Relaxed surfaces of SnNi2I6 (R3m)

Miller indices refer to the conventional cell with roughly a = 12.3 Å, c = 20.2 Å. A slab's termination, or an adsorbate's site, needn't be the most stable one. Unless it was free, the lattice is the bulk crystal's, which may come from another functional.

A (0001) slab (36 I, 12 Ni and 6 Sn atoms), relaxed in r2SCAN+rVV10 with the first 18 atoms held:
54
Lattice="12.2501 0 0 -6.125 10.6089 0 0 0 25.3472" pbc="T T F"
I 0 0 10.521
I 0 7.073 10.631
I -1.886 3.404 10.664
I 1.886 3.404 10.664
I -4.12 7.274 10.664
I 4.12 7.274 10.664
I -2.235 10.54 10.664
I 2.235 10.54 10.664
I 6.125 3.536 11.357
I -2.359 5.711 13.99
I 2.359 5.711 13.99
I 0 9.797 13.99
I 0 2.192 14.364
I 4.057 2.343 14.41
I 8.193 2.343 14.41
I 6.125 5.924 14.41
I -4.227 9.513 14.364
I 4.227 9.513 14.364
I 3.762 2.172 7.13
I 8.488 2.172 7.13
I 6.125 6.265 7.13
I 0 2.358 7.549
I -1.898 5.977 7.527
I 1.898 5.977 7.527
I 0 9.265 7.527
I -4.083 9.43 7.549
I 4.083 9.43 7.549
Ni 1.974 1.139 9.003
Ni 10.276 1.139 9.003
Ni 6.125 8.33 9.003
Sn 6.125 1.29 9.059
Ni 0 4.701 9.104
Sn 4.18 4.659 9.059
Sn 8.07 4.659 9.059
Ni -2.054 8.258 9.104
Ni 2.054 8.258 9.104
Ni 2.047 1.182 15.948
Ni 10.203 1.182 15.948
Ni 6.125 1.252 15.852
Ni 4.147 4.679 15.852
Ni 8.104 4.679 15.852
Sn 0 4.839 15.936
Sn -1.934 8.189 15.936
Sn 1.934 8.189 15.936
Ni 6.125 8.245 15.948
I 6.125 3.536 17.357
I 0 0 17.464
I 4.105 0.195 17.513
I 8.146 0.195 17.513
I 2.221 3.457 17.513
I 10.029 3.457 17.513
I 4.241 6.957 17.513
I 8.009 6.957 17.513
I 0 7.073 18.308

A (11-20) slab (72 I, 24 Ni and 12 Sn atoms), relaxed in r2SCAN+rVV10 with the first 36 atoms held:
108
Lattice="15.4175 0 0 5.6841 18.8535 0 0 0 25.1232" pbc="T T F"
I 9.071 0.852 11.385
I 10.294 6.548 11.397
Sn 3.356 8.425 11.449
I 11.913 10.279 11.385
I 13.136 15.974 11.397
Sn 6.198 17.852 11.449
Ni 6.56 2.103 11.475
I 5.979 6.84 11.504
Ni 9.402 11.53 11.475
I 8.821 16.267 11.504
I 4.204 3.514 11.567
Ni 12.753 5.25 11.552
I 7.046 12.941 11.567
Ni 15.595 14.677 11.552
I 15.186 3.938 11.734
I 18.028 13.365 11.734
I 13.084 0.328 11.858
I 15.926 9.755 11.858
I 5.375 0.328 13.265
I 8.217 9.755 13.265
I 7.478 3.938 13.39
I 10.32 13.365 13.39
Ni 14.269 2.103 13.648
I 11.913 3.514 13.556
Ni 5.044 5.25 13.572
I 13.688 6.84 13.619
Ni 17.111 11.53 13.648
I 14.755 12.941 13.556
Ni 7.886 14.677 13.572
I 16.53 16.267 13.619
I 1.362 0.852 13.739
I 2.585 6.548 13.726
Sn 11.065 8.425 13.674
I 4.204 10.279 13.739
I 5.427 15.974 13.726
Sn 13.907 17.852 13.674
I 14.612 4.167 6.992
I 17.454 13.594 6.992
Sn 3.595 8.124 7.114
Sn 6.437 17.55 7.114
I 16.021 9.381 7.324
I 18.863 18.808 7.324
I 4.619 3.285 7.393
I 7.461 12.712 7.393
I 8.965 0.826 7.481
I 10.452 6.644 7.491
I 11.807 10.253 7.481
I 13.294 16.071 7.491
I 6.263 6.793 7.591
I 9.105 16.219 7.591
Ni 6.775 2.044 7.919
Ni 12.581 5.344 7.95
Ni 9.617 11.471 7.919
Ni 15.423 14.771 7.95
I 1.784 0.784 8.923
I 4.626 10.21 8.923
I 2.634 6.203 9.149
I 5.476 15.629 9.149
Sn 14.212 1.987 9.207
Sn 17.054 11.414 9.207
Ni 5.171 5.105 9.432
Ni 8.014 14.531 9.432
I 5.837 0.248 9.535
Ni 11.129 8.423 9.463
I 8.679 9.675 9.535
Ni 13.971 17.85 9.463
I 11.632 3.575 9.618
I 7.535 3.836 9.632
I 13.576 7.057 9.649
I 14.474 13.002 9.618
I 10.377 13.263 9.632
I 16.419 16.483 9.649
I 3.923 3.575 15.505
I 15.243 3.836 15.491
I 5.868 7.057 15.474
I 6.765 13.002 15.505
I 18.086 13.263 15.491
I 8.71 16.483 15.474
I 13.546 0.248 15.588
I 16.388 9.675 15.588
Ni 12.88 5.105 15.691
Ni 3.42 8.423 15.66
Ni 15.722 14.531 15.691
Ni 6.262 17.85 15.66
Sn 6.503 1.987 15.916
Sn 9.345 11.414 15.916
I 10.342 6.203 15.975
I 13.184 15.629 15.975
I 9.492 0.784 16.2
I 12.334 10.21 16.2
Ni 14.483 2.044 17.204
Ni 4.873 5.344 17.173
Ni 17.325 11.471 17.204
Ni 7.715 14.771 17.173
I 13.971 6.793 17.532
I 16.813 16.219 17.532
I 1.256 0.826 17.642
I 2.743 6.644 17.633
I 4.098 10.253 17.642
I 5.585 16.071 17.633
I 12.328 3.285 17.73
I 15.17 12.712 17.73
I 8.312 9.381 17.8
I 11.154 18.808 17.8
Sn 11.304 8.124 18.009
Sn 14.146 17.55 18.009
I 6.903 4.167 18.131
I 9.745 13.594 18.131

A (0001) slab (36 I, 12 Ni and 6 Sn atoms), relaxed in r2SCAN+rVV10 with the first 18 atoms held:
54
Lattice="12.2501 0 0 -6.125 10.6089 0 0 0 27.286" pbc="T T F"
Ni 1.976 1.141 11.639
Ni 10.274 1.141 11.639
Ni 6.125 8.328 11.639
Sn 6.125 1.284 11.692
Ni 0 4.703 11.736
Sn 4.175 4.662 11.692
Sn 8.075 4.662 11.692
Ni -2.052 8.258 11.736
Ni 2.052 8.258 11.736
I 0 0 13.153
I -1.886 3.404 13.296
I 1.886 3.404 13.296
I 0 7.073 13.264
I -4.12 7.274 13.296
I 4.12 7.274 13.296
I -2.235 10.54 13.296
I 2.235 10.54 13.296
I 6.125 3.536 13.99
I 0 0 7.365
I 3.758 2.17 9.783
I 8.492 2.17 9.783
I 6.125 6.27 9.783
I 0 2.386 10.202
I -1.903 5.974 10.164
I 1.903 5.974 10.164
I 0 9.269 10.164
I -4.059 9.416 10.202
I 4.059 9.416 10.202
I -2.344 5.72 16.607
I 2.344 5.72 16.607
I 0 9.779 16.607
I 0 2.317 17.03
I 4.055 2.341 17.046
I 8.195 2.341 17.046
I 6.125 5.927 17.046
I -4.118 9.45 17.03
I 4.118 9.45 17.03
Ni 6.125 1.261 18.49
Ni 4.154 4.674 18.49
Ni 8.096 4.674 18.49
Sn 0 4.904 18.497
Sn -1.878 8.157 18.497
Sn 1.878 8.157 18.497
Ni 2.078 1.2 18.603
Ni 10.172 1.2 18.603
Ni 6.125 8.209 18.603
I 6.125 3.536 20.003
I 0 0 20.059
I 4.126 0.161 20.143
I 8.124 0.161 20.143
I 2.202 3.493 20.143
I 10.048 3.493 20.143
I 4.201 6.955 20.143
I 8.049 6.955 20.143

A (01-12) slab (72 I, 24 Ni and 12 Sn atoms), relaxed in r2SCAN+rVV10 with the first 36 atoms held:
108
Lattice="12.2501 0 0 0 19.6917 0 0 0 27.1693" pbc="T T F"
I 0 6.992 11.514
I 0 16.838 11.514
I 4.239 6.605 12.105
I 8.011 6.605 12.105
I 4.239 16.45 12.105
I 8.011 16.45 12.105
Ni 6.125 4.586 12.322
Ni 6.125 14.432 12.322
Sn 1.95 4.585 12.381
Sn 10.3 4.585 12.381
Sn 1.95 14.431 12.381
Sn 10.3 14.431 12.381
I 0 2.101 12.649
I 4.227 2.565 12.577
I 8.023 2.565 12.577
I 0 11.947 12.649
I 4.227 12.411 12.577
I 8.023 12.411 12.577
I 2.235 9.099 14.521
I 10.016 9.099 14.521
I 2.235 18.945 14.521
I 10.016 18.945 14.521
I 6.125 8.95 14.575
I 6.125 18.796 14.575
Sn 0 7.011 14.731
Sn 0 16.857 14.731
Ni 4.149 7.078 14.869
Ni 8.101 7.078 14.869
Ni 4.149 16.923 14.869
Ni 8.101 16.923 14.869
I 6.125 5.176 15.041
I 6.125 15.022 15.041
I 2.359 5.036 15.491
I 9.891 5.036 15.491
I 2.359 14.882 15.491
I 9.891 14.882 15.491
I 3.836 1.467 7.133
I 8.414 1.467 7.133
I 3.836 11.313 7.133
I 8.414 11.313 7.133
I 0 1.344 7.223
Sn 6.125 9.067 7.184
I 0 11.19 7.223
Sn 6.125 18.913 7.184
I 0 7.602 7.544
I 0 17.448 7.544
Ni 1.975 9.353 7.731
Ni 10.275 9.353 7.731
Ni 1.975 19.198 7.731
Ni 10.275 19.198 7.731
I 3.747 7.336 7.848
I 8.503 7.336 7.848
I 3.747 17.182 7.848
I 8.503 17.182 7.848
I 2.009 3.844 9.42
I 10.242 3.844 9.42
I 2.009 13.69 9.42
I 10.242 13.69 9.42
I 6.125 3.94 9.572
I 6.125 13.786 9.572
Ni 4.07 2.045 9.826
Ni 8.181 2.045 9.826
Ni 4.07 11.89 9.826
Ni 8.181 11.89 9.826
Ni 0 1.951 9.905
Ni 0 11.797 9.905
I 6.125 0.15 10.069
I 6.125 9.996 10.069
I 2.089 0.159 10.255
I 10.161 0.159 10.255
I 2.089 10.005 10.255
I 10.161 10.005 10.255
I 0 1.6 16.801
I 0 11.446 16.801
I 4.126 1.608 17.022
I 8.124 1.608 17.022
I 4.126 11.454 17.022
I 8.124 11.454 17.022
Ni 2.055 9.58 17.233
Ni 10.195 9.58 17.233
Ni 2.055 19.426 17.233
Ni 10.195 19.426 17.233
Ni 6.125 9.484 17.319
Ni 6.125 19.33 17.319
I 4.068 7.697 17.524
I 8.182 7.697 17.524
I 4.068 17.543 17.524
I 8.182 17.543 17.524
I 0 7.752 17.666
I 0 17.598 17.666
I 6.125 4.643 19.081
I 6.125 14.489 19.081
Ni 0 2.212 19.351
I 1.808 4.187 19.428
I 10.442 4.187 19.428
Ni 0 12.058 19.351
I 1.808 14.033 19.428
I 10.442 14.033 19.428
I 1.866 0.281 19.927
I 10.384 0.281 19.927
Sn 4.158 2.451 19.916
Sn 8.092 2.451 19.916
I 1.866 10.127 19.927
I 10.384 10.127 19.927
Sn 4.158 12.297 19.916
Sn 8.092 12.297 19.916
I 6.125 9.671 20.018
I 6.125 19.517 20.018

A (10-11) slab (72 I, 24 Ni and 12 Sn atoms), relaxed in r2SCAN+rVV10 with the first 60 atoms held:
108
Lattice="12.2501 0 0 0 15.4175 0 0 0 33.8579" pbc="T T F"
Ni 0 4.99 11.956
Ni 6.125 12.699 11.956
Ni 4.073 5.044 12.062
Ni 8.177 5.044 12.062
Ni 2.052 12.753 12.062
Ni 10.198 12.753 12.062
I 0 2.383 12.936
I 6.125 10.092 12.936
I 4.227 2.585 13.36
I 8.023 2.585 13.36
I 1.898 10.294 13.36
I 10.352 10.294 13.36
I 2.005 5.979 13.652
I 10.245 5.979 13.652
I 4.12 13.688 13.652
I 8.13 13.688 13.652
I 6.125 5.858 13.816
I 0 13.567 13.816
Sn 1.95 3.356 15.237
Ni 6.125 3.414 15.221
Sn 10.3 3.356 15.237
Ni 0 11.122 15.221
Sn 4.175 11.065 15.237
Sn 8.075 11.065 15.237
I 2.359 0.509 16.567
I 9.891 0.509 16.567
I 6.125 0.98 16.57
I 3.766 8.217 16.567
I 8.484 8.217 16.567
I 0 8.689 16.57
I 4.239 4.204 17.091
I 8.011 4.204 17.091
I 1.886 11.913 17.091
I 10.365 11.913 17.091
I 0 4.881 17.291
I 6.125 12.59 17.291
Sn 0 1.806 18.238
Sn 6.125 9.515 18.238
Ni 4.149 1.693 18.342
Ni 8.101 1.693 18.342
Ni 1.976 9.402 18.342
Ni 10.274 9.402 18.342
I 2.068 7.046 19.752
I 10.182 7.046 19.752
I 4.057 14.755 19.752
I 8.193 14.755 19.752
I 6.125 6.935 19.865
I 0 14.644 19.865
I 6.125 2.515 20.05
I 0 10.224 20.05
I 2.235 2.611 20.177
I 10.016 2.611 20.177
I 3.891 10.32 20.177
I 8.36 10.32 20.177
Ni 6.125 0.124 21.382
Ni 0 7.832 21.382
Ni 2.052 0.178 21.489
Ni 10.198 0.178 21.489
Ni 4.073 7.886 21.489
Ni 8.177 7.886 21.489
I 3.763 5.747 7.151
I 8.487 5.747 7.151
I 2.362 13.456 7.151
I 9.888 13.456 7.151
I 0 5.876 7.343
I 6.125 13.585 7.343
Sn 6.125 6.89 8.615
Sn 0 14.599 8.615
Ni 1.974 6.354 9.034
Ni 10.276 6.354 9.034
Ni 4.151 14.062 9.034
Ni 8.099 14.062 9.034
I 6.125 4.33 10.316
I 0 12.038 10.316
I 2.066 4.104 10.356
I 10.184 4.104 10.356
I 4.059 11.813 10.356
I 8.191 11.813 10.356
I 0 7.403 10.622
I 6.125 15.111 10.622
I 3.818 7.48 10.762
I 8.432 7.48 10.762
I 2.307 15.189 10.762
I 9.943 15.189 10.762
I 0 5.361 22.469
I 6.125 13.07 22.469
I 4.251 5.519 22.883
I 7.999 5.519 22.883
I 1.874 13.227 22.883
I 10.376 13.227 22.883
I 0 1.212 23.069
I 6.125 8.92 23.069
I 4.109 1.016 23.156
I 8.141 1.016 23.156
I 2.016 8.725 23.156
I 10.234 8.725 23.156
Ni 6.125 6.736 24.496
Ni 0 14.444 24.496
Sn 1.959 6.316 24.954
Sn 10.291 6.316 24.954
Sn 4.166 14.025 24.954
Sn 8.084 14.025 24.954
I 4.313 7.443 26.335
I 7.937 7.443 26.335
I 1.812 15.152 26.335
I 10.438 15.152 26.335
I 6.125 0.265 26.632
I 0 7.973 26.632
